Relaxed structures from a DFT study of Mo on W's site in free-standing monolayer 2H-WTe2

They can include metastable forms and reference structures, such as a clean host or a free molecule. Learned potentials proposed many of the starting structures, and made any amorphous part.

A slab (MoTe72W35), relaxed in rev-vdW-DF2:
108
Lattice="21.2486 0 0 -10.6243 18.4018 0 0 0 20" pbc="T T F"
Te 0 2.044 8.186
Te 3.539 2.044 8.186
Te 7.082 2.045 8.184
Te 10.624 2.044 8.185
Te 14.166 2.045 8.183
Te 17.709 2.044 8.186
Te -1.771 5.114 8.184
Te 1.77 5.114 8.185
Te 5.311 5.112 8.186
Te 8.853 5.111 8.184
Te 12.394 5.111 8.184
Te 15.937 5.112 8.185
Te -3.542 8.18 8.184
Te 0 8.18 8.185
Te 3.542 8.179 8.184
Te 7.083 8.178 8.185
Te 10.624 8.179 8.186
Te 14.165 8.178 8.184
Te -5.312 11.245 8.186
Te -1.771 11.246 8.184
Te 1.771 11.246 8.184
Te 5.313 11.245 8.186
Te 8.854 11.246 8.184
Te 12.395 11.246 8.185
Te -7.081 14.312 8.184
Te -3.541 14.312 8.184
Te 0 14.312 8.185
Te 3.541 14.312 8.183
Te 7.082 14.312 8.185
Te 10.625 14.314 8.188
Te -8.855 17.381 8.185
Te -5.312 17.379 8.186
Te -1.771 17.379 8.183
Te 1.77 17.379 8.184
Te 5.312 17.378 8.185
Te 8.855 17.381 8.184
Mo -0.001 0 10
W 7.085 0 10
W 10.624 -0.002 9.999
W 14.164 0.001 9.999
W -1.768 3.069 10
W 1.767 3.069 10.001
W 5.311 3.065 10.001
W 8.852 3.067 10
W 12.396 3.067 9.999
W 15.937 3.066 9.999
W -3.541 6.136 10
W 0 6.136 10.001
W 3.54 6.136 10.001
W 7.084 6.134 10.001
W 10.624 6.132 10
W 14.165 6.134 10
W -5.312 9.2 10
W -1.772 9.202 10
W 1.772 9.202 10
W 5.312 9.2 10.001
W 8.853 9.202 10.001
W 12.396 9.202 10
W -7.083 12.268 10
W -3.54 12.268 10
W 0 12.267 10
W 3.541 12.269 10
W 7.084 12.267 10
W 10.624 12.267 10
W -8.849 15.338 10
W -5.311 15.332 10
W -1.771 15.335 10
W 1.772 15.335 9.999
W 5.311 15.333 10
W 8.851 15.339 10
W -7.086 18.4 10
W 7.086 18.399 9.999
Te -0.001 2.044 11.814
Te 3.539 2.044 11.815
Te 7.082 2.044 11.816
Te 10.624 2.044 11.814
Te 14.166 2.044 11.815
Te 17.709 2.044 11.814
Te -1.771 5.114 11.816
Te 1.77 5.114 11.817
Te 5.311 5.112 11.815
Te 8.853 5.111 11.816
Te 12.395 5.111 11.816
Te 15.936 5.111 11.814
Te -3.542 8.18 11.816
Te 0 8.181 11.815
Te 3.541 8.18 11.817
Te 7.083 8.178 11.816
Te 10.624 8.178 11.815
Te 14.166 8.178 11.816
Te -5.312 11.246 11.815
Te -1.77 11.246 11.816
Te 1.771 11.246 11.816
Te 5.312 11.246 11.815
Te 8.854 11.246 11.817
Te 12.395 11.246 11.816
Te -7.081 14.312 11.817
Te -3.54 14.312 11.816
Te 0 14.313 11.814
Te 3.541 14.312 11.816
Te 7.082 14.313 11.816
Te 10.625 14.315 11.813
Te -8.856 17.381 11.815
Te -5.311 17.378 11.814
Te -1.77 17.379 11.816
Te 1.771 17.379 11.815
Te 5.311 17.379 11.814
Te 8.855 17.381 11.816
